Relaxed surfaces of Ta4MoC4 (I4/m)

Miller indices refer to the conventional cell with roughly a = 7.0 Å, c = 4.5 Å. A slab's termination, or an adsorbate's site, needn't be the most stable one. Unless it was free, the lattice is the bulk crystal's, which may come from another functional.

A (001) slab with O added as an adsorbate (C16Mo4OTa16), relaxed in RPBE with the first 18 atoms held:
37
Lattice="6.9931 0 0 0 6.9931 0 0 0 21.6202" pbc="T T F"
C 4.882 0.729 6.111
C 0.729 2.111 6.111
C 6.264 4.882 6.111
C 2.111 6.264 6.111
Mo 0 0 6.319
Ta 2.727 1.302 6.328
Ta 5.691 2.727 6.328
Ta 1.302 4.266 6.328
Ta 4.266 5.691 6.328
C 2.822 1.39 8.424
C 5.603 2.822 8.424
C 1.39 4.171 8.424
C 4.171 5.603 8.424
Ta 4.898 0.728 8.48
Ta 0.728 2.095 8.48
Mo 3.497 3.497 8.46
Ta 6.266 4.898 8.48
Ta 2.095 6.266 8.48
Mo 0 0 10.601
Ta 2.785 1.409 10.645
Ta 5.584 2.785 10.645
Ta 1.409 4.208 10.645
Ta 4.208 5.584 10.645
C 4.894 0.673 10.705
C 0.673 2.099 10.705
C 6.32 4.894 10.706
C 2.099 6.32 10.706
Mo 3.496 3.497 12.749
Ta 4.863 0.756 12.808
Ta 0.755 2.128 12.808
Ta 6.237 4.862 12.808
Ta 2.129 6.238 12.808
C 2.807 1.387 12.995
C 5.605 2.807 12.994
C 1.386 4.187 12.996
C 4.187 5.606 12.996
O 0.004 0.008 13.607
